Relaxed structures: In0.375Ga0.625As/In0.25Al0.375Ga0.375As on In0.375Ga0.625As(001)

Each layer is strained to the substrate's lattice, and an alloy is one quasirandom cell.

Bulk In0.25Al0.375Ga0.375As, strained in its (001) plane (6 Al, 16 As, 6 Ga and 4 In atoms), relaxed in r2SCAN+rVV10:
32
Lattice="8.2222 0 0 0 8.2222 0 0 0 11.4275" pbc="T T T"
Al 4.127 4.125 0.685
Al 8.206 4.127 0.684
Al 4.129 8.205 0.7
In 8.202 8.21 0.694
As 2.055 4.205 2.004
As 6.167 4.112 2.091
As 2.15 8.125 2.143
As 6.068 0.004 2.233
In 2.069 2.103 3.548
Al 6.153 2.108 3.55
Ga 2.069 6.11 3.542
Al 6.153 6.118 3.542
As 0 6.072 4.914
As 4.111 6.058 4.936
As 8.126 2.149 4.999
As 4.209 2.158 5.023
Ga 4.124 4.129 6.449
Ga 8.209 4.13 6.445
In 8.209 8.201 6.449
In 4.125 8.198 6.452
As 2.068 4.114 7.837
As 6.154 4.124 7.858
As 2.055 0.001 8.022
As 6.168 8.217 8.05
Ga 2.071 2.103 9.311
Al 6.149 2.103 9.314
Ga 2.074 6.122 9.307
Ga 6.152 6.121 9.305
As 8.213 6.062 10.635
As 4.112 2.067 10.742
As 8.22 2.164 10.656
As 4.127 6.154 10.719

A superlattice of the two layers (11 Al, 48 As, 22 Ga and 15 In atoms), relaxed in r2SCAN:
96
Lattice="8.2222 0 0 0 8.2222 0 0 0 34.5955" pbc="T T T"
Ga 8.208 4.181 0.642
Ga 4.126 4.169 0.688
Ga 4.127 8.156 0.682
In 8.207 8.166 0.704
As 2.049 4.208 2.026
As 6.175 4.232 2.061
As 2.169 8.123 2.146
As 6.053 8.105 2.182
In 2.096 2.093 3.569
In 6.129 2.095 3.573
Ga 2.092 6.125 3.57
Ga 6.133 6.126 3.611
As 0.011 6.162 4.923
As 4.103 6.058 5.043
As 0.003 2.048 5.085
As 4.111 2.164 5.205
In 0.004 4.147 6.595
Ga 4.109 4.149 6.607
In 0.005 8.175 6.6
In 4.11 8.185 6.602
As 2.159 4.13 8.092
As 6.066 4.131 8.088
As 2.056 8.218 8.206
As 6.169 8.217 8.201
Ga 2.091 2.097 9.518
Ga 6.134 2.096 9.517
Ga 2.09 6.14 9.513
Ga 6.135 6.14 9.513
As 0.002 6.062 10.819
As 0.003 2.175 10.859
As 4.111 6.171 10.922
As 4.11 2.054 10.964
Ga 0.004 4.147 12.329
Ga 4.109 4.14 12.31
In 0.005 8.206 12.304
Ga 4.11 8.192 12.343
As 2.075 4.193 13.706
As 6.149 4.186 13.691
As 2.145 8.135 13.803
As 6.08 8.143 13.788
Ga 2.097 6.135 15.221
Ga 6.13 6.135 15.184
In 2.099 2.081 15.256
In 6.123 2.082 15.251
As 8.203 6.076 16.535
As 4.137 6.152 16.668
As 8.221 2.139 16.774
As 4.112 2.044 16.91
Al 4.133 4.162 18.139
Al 8.199 4.174 18.095
In 8.195 8.148 18.147
Al 4.136 8.151 18.17
As 2.044 4.239 19.434
As 6.176 4.142 19.534
As 2.146 8.094 19.595
As 6.072 8.199 19.697
In 2.065 2.108 20.954
Al 6.155 2.113 20.975
Ga 2.065 6.106 21.013
Al 6.156 6.113 21.018
As 8.129 2.149 22.428
As 4.203 2.159 22.445
As 0 6.069 22.381
As 4.11 6.054 22.399
Ga 4.122 4.118 23.896
Ga 8.209 4.12 23.89
In 4.123 8.206 23.895
In 8.208 8.208 23.895
As 2.065 4.107 25.283
As 6.154 4.116 25.302
As 2.052 0.001 25.472
As 6.167 8.217 25.498
Ga 2.065 2.104 26.758
Al 6.15 2.102 26.759
Ga 2.067 6.117 26.756
Ga 6.153 6.114 26.752
As 8.216 2.175 28.106
As 8.209 6.05 28.098
As 4.11 2.071 28.176
As 4.124 6.149 28.164
Al 4.124 4.117 29.557
Al 8.203 4.118 29.59
Al 4.126 8.214 29.552
In 8.198 8.218 29.557
As 2.07 4.187 30.9
As 6.143 4.097 30.988
As 2.152 8.142 30.991
As 6.06 0.019 31.082
Ga 2.094 6.135 32.387
Al 6.137 6.142 32.382
In 2.092 2.083 32.455
Al 6.128 2.086 32.453
As 0.002 6.094 33.7
As 4.119 6.15 33.813
As 8.123 2.142 33.877
As 4.209 2.062 33.991
